Relaxed structures: Fm-3m Rh(100) on P-3m1 Ni2In3(10-10)

10 cells of Rh(100) on 3 of Ni2In3(10-10), with [011] along [0001]; the film is strained by −1.9% and −2.1% in the plane and +1.8% along its normal. The learned potential PET-MAD placed the film on the substrate, for up to three pairs of terminations. DFT then relaxed up to 6 Å on each side of the interface, with the rest of the substrate held and the rest of the film rigid, and the same atoms of each slab alone.

The strained slab of Fm-3m Rh(100) alone (Rh70), relaxed in r2SCAN+rVV10:
70
Lattice="0 5.2639 0 -13.1312 0 0 0 0 25.6" pbc="T T F"
Rh -11.81 2.091 7.092
Rh -9.184 2.091 7.091
Rh -6.558 2.092 7.092
Rh -3.931 2.091 7.091
Rh -1.306 2.093 7.091
Rh -11.811 4.723 7.092
Rh -9.184 4.722 7.092
Rh -6.558 4.723 7.092
Rh -3.933 4.724 7.091
Rh -1.306 4.725 7.091
Rh -13.126 0.776 8.954
Rh -10.501 0.775 8.954
Rh -7.874 0.775 8.954
Rh -5.248 0.775 8.954
Rh -2.622 0.776 8.953
Rh -13.127 3.408 8.953
Rh -10.501 3.406 8.954
Rh -7.874 3.408 8.954
Rh -5.248 3.407 8.954
Rh -2.622 3.408 8.953
Rh -11.815 2.093 10.877
Rh -9.189 2.093 10.876
Rh -6.563 2.093 10.875
Rh -3.937 2.092 10.875
Rh -1.311 2.094 10.876
Rh -11.816 4.725 10.876
Rh -9.19 4.725 10.876
Rh -6.563 4.725 10.876
Rh -3.937 4.724 10.876
Rh -1.311 4.725 10.875
Rh -13.129 0.778 12.801
Rh -10.503 0.778 12.801
Rh -7.877 0.778 12.801
Rh -5.25 0.778 12.801
Rh -2.624 0.778 12.801
Rh -13.129 3.41 12.801
Rh -10.503 3.41 12.801
Rh -7.877 3.41 12.801
Rh -5.25 3.41 12.801
Rh -2.624 3.41 12.801
Rh -11.815 2.094 14.728
Rh -9.188 2.094 14.728
Rh -6.562 2.094 14.728
Rh -3.936 2.094 14.728
Rh -1.31 2.094 14.728
Rh -11.815 4.726 14.728
Rh -9.188 4.726 14.728
Rh -6.562 4.726 14.728
Rh -3.936 4.726 14.728
Rh -1.31 4.726 14.728
Rh -13.126 0.776 16.648
Rh -10.5 0.776 16.648
Rh -7.874 0.776 16.648
Rh -5.248 0.776 16.648
Rh -2.621 0.776 16.648
Rh -13.126 3.407 16.648
Rh -10.5 3.407 16.648
Rh -7.874 3.407 16.648
Rh -5.248 3.407 16.648
Rh -2.621 3.407 16.648
Rh -11.81 2.091 18.509
Rh -9.184 2.091 18.509
Rh -6.558 2.091 18.509
Rh -3.931 2.091 18.509
Rh -1.305 2.091 18.509
Rh -11.81 4.723 18.509
Rh -9.184 4.723 18.509
Rh -6.558 4.723 18.509
Rh -3.931 4.723 18.509
Rh -1.305 4.723 18.509

The interface (In36Ni24Rh70), relaxed in r2SCAN+rVV10:
130
Lattice="0 5.2639 0 -13.1312 0 0 0 0 40.32" pbc="T T F"
In -10.943 1.731 6.617
In -6.566 1.731 6.617
In -2.189 1.731 6.617
Ni -10.94 4.425 6.86
Ni -6.563 4.425 6.86
Ni -2.186 4.425 6.86
In -8.753 3.393 7.728
In -4.376 3.393 7.728
In 0.001 3.393 7.728
Ni -8.756 0.707 7.847
Ni -4.379 0.707 7.847
Ni -0.002 0.707 7.847
In -10.943 5.263 9.203
In -6.565 5.263 9.203
In -2.188 5.263 9.203
In -8.755 1.867 10.349
In -4.378 1.867 10.349
In -0.001 1.867 10.349
Ni -13.129 4.497 10.429
Ni -8.752 4.497 10.429
Ni -4.375 4.497 10.429
Ni -10.943 0.744 11.67
Ni -6.566 0.744 11.67
Ni -2.188 0.744 11.67
In -10.943 3.402 11.67
In -6.566 3.402 11.67
In -2.188 3.402 11.67
In -8.754 0 12.933
In -4.377 0 12.933
In 0 0 12.933
In -10.943 1.862 14.197
In -6.566 1.862 14.197
In -2.188 1.862 14.197
Ni -10.943 4.52 14.197
Ni -6.566 4.52 14.197
Ni -2.188 4.52 14.197
Ni -8.782 0.753 15.449
Ni -4.349 0.752 15.449
In -8.78 3.416 15.397
In -4.351 3.416 15.398
In -0.001 3.41 15.447
Ni -0.001 0.755 15.483
In -6.565 5.12 16.607
In -10.936 5.236 16.786
In -2.196 5.237 16.789
In -8.842 1.974 17.877
In -4.297 1.972 17.878
Ni 0.001 4.656 17.901
Ni -8.734 4.577 17.997
Ni -4.398 4.576 17.999
In 0 2.054 18.065
Ni -6.571 0.892 18.785
Ni -10.817 0.678 19.327
Ni -2.324 0.677 19.331
In -6.57 3.313 19.574
In -10.626 3.236 20.048
In -2.516 3.235 20.049
In -0.004 0.178 20.321
In -8.381 0.34 20.337
In -4.761 0.339 20.337
Rh -6.567 1.706 22.082
Rh -11.805 1.689 22.197
Rh -1.331 1.69 22.199
Rh -6.574 4.313 22.169
Rh -9.245 1.722 22.328
Rh -3.891 1.721 22.326
Rh -11.808 4.291 22.297
Rh -1.338 4.293 22.295
Rh -9.242 4.278 22.354
Rh -3.903 4.277 22.355
Rh -7.866 0.378 24.115
Rh -5.276 0.378 24.115
Rh -0.005 0.374 24.134
Rh -7.87 2.996 24.128
Rh -5.271 2.995 24.127
Rh -0.006 2.985 24.121
Rh -10.523 0.369 24.171
Rh -2.619 0.369 24.171
Rh -10.533 2.988 24.223
Rh -2.609 2.988 24.223
Rh -11.832 1.679 26.094
Rh -9.187 1.683 26.08
Rh -6.571 1.684 26.072
Rh -3.955 1.683 26.08
Rh -1.31 1.679 26.094
Rh -11.833 4.317 26.089
Rh -9.189 4.319 26.077
Rh -6.571 4.319 26.064
Rh -3.954 4.319 26.076
Rh -1.31 4.317 26.09
Rh -10.511 0.369 28.005
Rh -7.884 0.369 28.005
Rh -5.258 0.369 28.005
Rh -2.632 0.369 28.005
Rh -0.006 0.369 28.005
Rh -10.511 3.001 28.005
Rh -7.884 3.001 28.005
Rh -5.258 3.001 28.005
Rh -2.632 3.001 28.005
Rh -0.006 3.001 28.005
Rh -11.822 1.685 29.932
Rh -9.196 1.685 29.932
Rh -6.57 1.685 29.932
Rh -3.944 1.685 29.932
Rh -1.317 1.685 29.932
Rh -11.822 4.317 29.932
Rh -9.196 4.317 29.932
Rh -6.57 4.317 29.932
Rh -3.944 4.317 29.932
Rh -1.317 4.317 29.932
Rh -10.508 0.367 31.853
Rh -7.881 0.367 31.853
Rh -5.255 0.367 31.853
Rh -2.629 0.367 31.853
Rh -0.003 0.367 31.853
Rh -10.508 2.998 31.853
Rh -7.881 2.998 31.853
Rh -5.255 2.998 31.853
Rh -2.629 2.998 31.853
Rh -0.003 2.998 31.853
Rh -11.818 1.682 33.714
Rh -9.192 1.682 33.714
Rh -6.565 1.682 33.714
Rh -3.939 1.682 33.714
Rh -1.313 1.682 33.714
Rh -11.818 4.314 33.714
Rh -9.192 4.314 33.714
Rh -6.565 4.314 33.714
Rh -3.939 4.314 33.714
Rh -1.313 4.314 33.714
